Relaxed structures: P213 RhSi(100) on Pmmn Ag3Sn(001)

4 cells of RhSi(100) on 3 of Ag3Sn(001), with [010] along [100]; the film is strained by +1.8% and −3.5% in the plane and +1.4% along its normal. The learned potential PET-MAD placed the film on the substrate, for up to three pairs of terminations. DFT then relaxed up to 6 Å on each side of the interface, with the rest of the substrate held and the rest of the film rigid, and the same atoms of each slab alone.

The interface (54 Ag, 40 Rh, 40 Si and 18 Sn atoms), relaxed in r2SCAN+rVV10:
152
Lattice="4.7635 0 0 0 18.0646 0 0 0 40.32" pbc="T T F"
Sn 2.383 0.001 7.228
Sn 2.383 6.023 7.228
Sn 2.383 12.044 7.228
Ag 2.384 3.011 7.46
Ag 2.384 9.032 7.46
Ag 2.384 15.054 7.46
Ag 0.004 1.472 8.103
Ag 0.002 4.548 8.107
Ag 0.004 7.494 8.103
Ag 0.002 10.569 8.107
Ag 0.004 13.515 8.103
Ag 0.002 16.591 8.107
Ag 2.383 1.474 9.855
Ag 2.382 4.544 9.857
Ag 2.383 7.495 9.855
Ag 2.382 10.565 9.857
Ag 2.383 13.517 9.855
Ag 2.382 16.587 9.857
Ag 4.762 -0.001 10.657
Sn 0 3.009 10.713
Ag 4.762 6.021 10.657
Sn 0 9.031 10.713
Ag 4.762 12.042 10.657
Sn 0 15.052 10.713
Sn 2.382 0 12.438
Sn 2.382 6.021 12.438
Sn 2.382 12.043 12.438
Ag 2.382 3.011 12.463
Ag 2.382 9.032 12.463
Ag 2.382 15.054 12.463
Ag 0 1.505 13.309
Ag 0 4.517 13.309
Ag 0 7.526 13.309
Ag 0 10.538 13.309
Ag 0 13.548 13.309
Ag 0 16.56 13.309
Ag 2.382 1.506 14.994
Ag 2.382 4.516 14.994
Ag 2.382 7.528 14.994
Ag 2.382 10.537 14.994
Ag 2.382 13.549 14.994
Ag 2.382 16.559 14.994
Ag 0 0 15.84
Ag 0 6.021 15.84
Ag 0 12.043 15.84
Sn 0 3.011 15.865
Sn 0 9.032 15.865
Sn 0 15.054 15.865
Sn 2.351 0.034 17.681
Ag 2.379 3.001 17.663
Sn 2.397 6.01 17.663
Ag 2.384 9.047 17.676
Sn 2.393 12 17.66
Ag 2.395 15.024 17.667
Ag 0.017 4.495 18.308
Ag 4.761 7.579 18.357
Ag 0.033 13.459 18.36
Ag 4.735 16.646 18.4
Ag 4.709 1.461 18.492
Ag 0.003 10.477 18.486
Ag 2.223 7.481 20.177
Ag 2.178 16.613 20.248
Ag 2.22 1.508 20.303
Ag 2.327 10.589 20.276
Ag 4.586 5.967 20.606
Sn 4.511 15.033 20.599
Sn 4.637 3.094 20.759
Ag 4.716 12.098 20.812
Ag 2.203 4.599 21.249
Sn 4.529 8.906 21.17
Ag 4.539 18.052 21.183
Ag 2.23 13.564 21.266
Rh 3.305 2.343 22.903
Rh 3.239 6.891 22.901
Rh 3.269 15.894 22.895
Si 1 1.507 22.957
Si 0.868 6.073 22.977
Si 0.952 10.617 22.95
Rh 3.256 11.355 22.982
Si 0.925 15.089 23.019
Si 3.33 0.068 23.771
Rh 0.885 3.765 23.841
Si 3.355 4.625 23.779
Rh 0.861 8.302 23.849
Si 3.258 9.111 23.839
Si 3.357 13.635 23.787
Rh 0.912 17.322 23.846
Rh 0.885 12.82 23.873
Rh 1.902 1.518 25.262
Si 4.215 2.389 25.256
Rh 1.865 6.032 25.261
Si 4.173 6.911 25.261
Rh 1.839 10.557 25.307
Si 4.185 11.412 25.262
Rh 1.899 15.07 25.277
Si 4.204 15.948 25.267
Rh 4.265 0.168 26.173
Si 1.827 3.8 26.158
Rh 4.246 4.681 26.177
Si 1.801 8.311 26.174
Rh 4.228 9.188 26.183
Si 1.829 12.838 26.176
Rh 4.256 13.722 26.189
Si 1.834 17.354 26.168
Si 0.977 1.542 27.64
Rh 3.308 2.414 27.628
Si 0.966 6.053 27.637
Rh 3.296 6.931 27.629
Si 0.964 10.572 27.649
Rh 3.308 11.448 27.634
Si 0.977 15.092 27.642
Rh 3.308 15.97 27.631
Si 3.364 0.14 28.528
Rh 0.931 3.771 28.525
Si 3.364 4.656 28.528
Rh 0.931 8.287 28.525
Si 3.364 9.172 28.528
Rh 0.931 12.803 28.525
Si 3.364 13.689 28.528
Rh 0.931 17.32 28.525
Rh 1.864 1.524 29.979
Si 4.207 2.396 29.986
Rh 1.864 6.04 29.979
Si 4.207 6.912 29.986
Rh 1.864 10.556 29.979
Si 4.207 11.428 29.986
Rh 1.864 15.072 29.979
Si 4.207 15.944 29.986
Rh 4.239 0.157 30.825
Rh 4.239 4.673 30.825
Rh 4.239 9.189 30.825
Rh 4.239 13.706 30.825
Si 1.834 3.806 30.896
Si 1.834 8.322 30.896
Si 1.834 12.838 30.896
Si 1.834 17.354 30.896
Rh 3.325 2.378 32.297
Rh 3.325 6.894 32.297
Rh 3.325 11.411 32.297
Rh 3.325 15.927 32.297
Si 0.987 1.577 32.384
Si 0.987 6.093 32.384
Si 0.987 10.61 32.384
Si 0.987 15.126 32.384
Si 3.261 0.113 33.144
Rh 0.923 3.847 33.111
Si 3.261 4.63 33.144
Rh 0.923 8.363 33.111
Si 3.261 9.146 33.144
Rh 0.923 12.879 33.111
Si 3.261 13.662 33.144
Rh 0.923 17.395 33.111

The strained slab of P213 RhSi(100) alone (40 Rh and 40 Si atoms), relaxed in r2SCAN+rVV10:
80
Lattice="4.7635 0 0 0 18.0646 0 0 0 24" pbc="T T F"
Rh 3.3 2.305 6.934
Rh 3.3 6.822 6.934
Rh 3.3 11.338 6.934
Rh 3.3 15.854 6.934
Si 0.852 1.544 6.971
Si 0.852 6.061 6.971
Si 0.852 10.577 6.971
Si 0.852 15.093 6.971
Si 3.335 0.047 7.69
Si 3.335 4.563 7.69
Si 3.335 9.079 7.69
Si 3.334 13.595 7.69
Rh 0.921 3.79 7.761
Rh 0.921 8.306 7.761
Rh 0.921 12.822 7.761
Rh 0.921 17.338 7.761
Rh 1.839 1.499 9.227
Si 4.191 2.37 9.183
Rh 1.839 6.015 9.227
Si 4.191 6.886 9.183
Rh 1.838 10.531 9.227
Si 4.19 11.402 9.183
Rh 1.839 15.047 9.227
Si 4.191 15.918 9.183
Rh 4.227 0.134 10.086
Si 1.812 3.775 10.084
Rh 4.227 4.65 10.086
Si 1.812 8.291 10.084
Rh 4.227 9.166 10.086
Si 1.812 12.807 10.084
Rh 4.227 13.682 10.086
Si 1.812 17.323 10.084
Si 0.96 1.52 11.558
Rh 3.304 2.393 11.556
Si 0.96 6.036 11.558
Rh 3.304 6.909 11.556
Si 0.96 10.552 11.558
Rh 3.304 11.425 11.556
Si 0.96 15.068 11.558
Rh 3.304 15.941 11.556
Si 3.353 0.12 12.443
Rh 0.92 3.751 12.44
Si 3.353 4.636 12.443
Rh 0.92 8.267 12.44
Si 3.353 9.153 12.443
Rh 0.92 12.784 12.44
Si 3.353 13.669 12.443
Rh 0.92 17.3 12.44
Rh 1.853 1.504 13.894
Si 4.195 2.376 13.902
Rh 1.853 6.02 13.894
Si 4.195 6.892 13.902
Rh 1.853 10.536 13.894
Si 4.195 11.408 13.902
Rh 1.853 15.053 13.894
Si 4.195 15.924 13.902
Rh 4.227 0.137 14.74
Rh 4.227 4.653 14.74
Rh 4.227 9.169 14.74
Rh 4.227 13.686 14.74
Si 1.822 3.786 14.811
Si 1.822 8.302 14.811
Si 1.822 12.818 14.811
Si 1.822 17.334 14.811
Rh 3.313 2.358 16.212
Rh 3.313 6.875 16.212
Rh 3.313 11.391 16.212
Rh 3.313 15.907 16.212
Si 0.975 1.557 16.299
Si 0.975 6.073 16.299
Si 0.975 10.59 16.299
Si 0.975 15.106 16.299
Rh 0.912 3.827 17.026
Rh 0.912 8.343 17.026
Rh 0.912 12.859 17.026
Rh 0.912 17.375 17.026
Si 3.25 0.093 17.059
Si 3.25 4.61 17.059
Si 3.25 9.126 17.059
Si 3.25 13.642 17.059
